Relaxed surfaces of YCu6Au4Pd2 (Immm)

Miller indices refer to the conventional cell with roughly a = 5.1 Å, b = 8.7 Å, c = 8.8 Å. A slab's termination, or an adsorbate's site, needn't be the most stable one. Unless it was free, the lattice is the bulk crystal's, which may come from another functional.

A (001) slab (12 Au, 18 Cu, 6 Pd and 3 Y atoms), relaxed in r2SCAN with the first 13 atoms held:
39
Lattice="5.0773 0 0 0 8.6822 0 0 0 27.233" pbc="T T F"
Au 2.539 4.341 12.098
Cu 2.539 0 12.783
Cu 1.269 2.171 12.912
Cu 3.808 2.171 12.912
Cu 1.269 6.512 12.912
Cu 3.808 6.512 12.912
Cu 0 4.341 13.04
Au 0 0 13.726
Au 2.539 1.399 15.135
Pd 0 2.756 15.135
Y 2.539 4.341 15.135
Pd 0 5.926 15.135
Au 2.539 7.283 15.135
Au 0 0 7.813
Cu 1.256 2.156 8.482
Cu 3.822 2.156 8.482
Cu 0 4.341 8.48
Cu 1.256 6.526 8.482
Cu 3.822 6.526 8.482
Cu 2.539 0 8.593
Au 2.539 4.341 9.057
Y 0 0 10.686
Pd 2.539 1.588 10.691
Au 0 2.939 10.725
Au 0 5.743 10.725
Pd 2.539 7.094 10.691
Au 0 0 16.509
Cu 0 4.341 17.235
Cu 1.284 2.199 17.357
Cu 3.793 2.199 17.357
Cu 1.284 6.483 17.357
Cu 3.793 6.483 17.357
Cu 2.539 0 17.452
Au 2.539 4.341 18.441
Y 0 0 19.397
Pd 2.539 1.534 19.526
Pd 2.539 7.148 19.526
Au 0 2.929 19.55
Au 0 5.753 19.55

A (011) slab (8 Au, 12 Cu, 4 Pd and 2 Y atoms), relaxed in r2SCAN with the first 9 atoms held:
26
Lattice="5.0773 0 0 2.5386 6.2149 0 0 0 26.7417" pbc="T T F"
Pd 2.539 4.957 11.891
Cu 5.077 1.349 12.22
Au 2.539 2.024 12.879
Au 5.077 4.009 12.862
Cu 3.808 6.14 13.863
Cu 6.347 6.14 13.863
Au 2.539 4.041 14.848
Au 5.077 2.055 14.864
Cu 5.077 4.716 15.506
Cu 3.864 5.968 7.882
Cu 6.29 5.968 7.882
Au 2.539 1.986 8.578
Au 5.077 3.75 8.593
Cu 2.539 4.534 9.294
Pd 5.077 0.993 9.641
Y 5.077 6.048 10.666
Cu 1.275 2.958 10.769
Cu 3.803 2.958 10.769
Pd 2.539 1.093 15.85
Cu 1.276 3.119 16.948
Cu 3.801 3.119 16.948
Y 2.539 6.213 17.025
Pd 5.077 5.148 18.084
Cu 2.539 1.48 18.453
Au 5.077 2.296 19.015
Au 2.539 4.037 19.051

A (110) slab (12 Au, 18 Cu, 6 Pd and 3 Y atoms), relaxed in r2SCAN with the first 13 atoms held:
39
Lattice="6.7134 0 0 0.8207 6.6631 0 0 0 27.0573" pbc="T T F"
Pd 5.549 4.908 12.033
Au 1.903 1.683 12.127
Cu 4.365 0.72 12.833
Cu 6.164 2.483 12.833
Cu 1.249 4.245 12.833
Cu 3.217 5.814 12.833
Au 3.712 3.282 13.539
Pd 0.065 0.057 13.633
Au 2.781 0.578 15.024
Cu 5.204 1.634 15.024
Au 0.913 2.689 15.024
Cu 2.257 4.965 15.024
Y 5.614 4.965 15.024
Pd 0.055 0.049 7.959
Au 3.743 3.31 8.035
Cu 4.323 0.83 8.471
Cu 6.225 2.471 8.483
Cu 1.352 4.189 8.471
Cu 3.214 5.876 8.483
Au 5.672 5.017 8.936
Pd 1.906 1.685 9.212
Cu 7.115 3.329 10.632
Cu 4.174 6.654 10.632
Au 4.695 2.27 10.691
Au 2.827 4.383 10.691
Y 7.504 6.637 10.666
Pd 3.541 3.132 16.389
Au 0.051 0.045 16.479
Cu 4.242 0.79 17.212
Cu 6.026 2.626 17.199
Cu 1.302 4.113 17.212
Cu 3.343 5.66 17.199
Au 1.763 1.559 18.182
Pd 5.809 5.138 18.158
Y 3.83 3.388 19.155
Au 5.699 1.05 19.359
Cu 7.06 3.299 19.412
Au 1.739 5.528 19.359
Cu 4.138 6.603 19.412

A (010) slab (12 Au, 18 Cu, 6 Pd and 3 Y atoms), relaxed in r2SCAN with the first 13 atoms held:
39
Lattice="5.0773 0 0 0 8.895 0 0 0 26.9246" pbc="T T F"
Au 2.539 1.41 11.991
Cu 0 2.352 11.991
Y 2.539 4.448 11.991
Cu 0 6.543 11.991
Au 2.539 7.485 11.991
Au 0 0 13.39
Pd 0 4.448 13.576
Cu 1.269 2.224 14.162
Cu 3.808 2.224 14.162
Cu 1.269 6.671 14.162
Cu 3.808 6.671 14.162
Pd 2.539 0 14.747
Au 2.539 4.448 14.933
Cu 2.539 2.085 7.685
Au 0 2.977 7.673
Au 0 5.918 7.673
Cu 2.539 6.81 7.685
Y 0 0 7.777
Au 2.539 4.448 8.853
Pd 2.539 0 9.227
Cu 1.281 2.244 9.83
Cu 3.796 2.244 9.83
Cu 1.281 6.651 9.83
Cu 3.796 6.651 9.83
Pd 0 4.448 10.431
Au 0 0 10.605
Y 0 0 16.339
Cu 2.539 2.131 16.337
Au 0 3.03 16.284
Au 0 5.865 16.284
Cu 2.539 6.764 16.337
Pd 2.539 0 17.866
Au 2.539 4.448 17.954
Cu 1.265 2.176 18.482
Cu 3.812 2.176 18.482
Cu 1.265 6.719 18.482
Cu 3.812 6.719 18.482
Pd 0 4.448 18.682
Au 0 0 19.186

A (013) slab (16 Au, 24 Cu, 8 Pd and 4 Y atoms), relaxed in r2SCAN with the first 18 atoms held:
52
Lattice="5.0773 0 0 2.5386 13.7618 0 0 0 27.5436" pbc="T T F"
Pd 5.077 4.045 11.919
Cu 2.539 10.414 12.23
Au 2.539 2.761 12.358
Cu 3.808 8.318 12.81
Cu 6.347 8.318 12.81
Au 2.539 0.114 13.262
Cu 5.077 6.223 13.39
Pd 2.539 12.591 13.7
Au 5.077 1.893 14.144
Cu 1.269 4.21 14.213
Cu 3.808 4.21 14.213
Y 5.077 11.091 14.213
Au 2.539 6.527 14.282
Pd 2.539 9.591 14.725
Cu 2.539 2.198 15.036
Au 5.077 8.306 15.164
Cu 1.269 0.102 15.616
Cu 3.808 0.102 15.616
Au 5.079 2.811 7.719
Pd 2.54 1.48 8.171
Au 2.539 4.413 8.429
Y 5.078 0.087 8.765
Cu 1.327 6.714 8.789
Cu 3.754 6.712 8.788
Pd 5.077 12.333 9.139
Cu 5.079 4.818 9.433
Au 2.539 11.042 9.548
Cu 1.268 2.741 10.038
Cu 3.812 2.742 10.037
Au 2.544 8.394 10.403
Cu 2.54 0.664 10.627
Pd 5.079 7.063 10.916
Au 5.078 10.019 11.122
Y 2.539 5.558 11.337
Cu 3.829 12.381 11.417
Cu 6.326 12.381 11.417
Au 5.077 0.942 11.531
Au 5.077 5.629 16.032
Cu 2.538 11.755 16.201
Pd 2.539 4.338 16.496
Y 5.077 2.811 16.987
Cu 3.842 9.821 17.002
Cu 6.31 9.821 17.002
Au 5.076 12.128 17.139
Au 2.538 7.562 17.162
Pd 2.539 1.342 17.53
Cu 5.077 7.71 17.71
Au 0 -0.001 17.909
Cu 1.267 5.634 18.371
Cu 3.809 5.634 18.372
Cu 2.538 3.543 18.949
Au 5.076 3.803 19.644
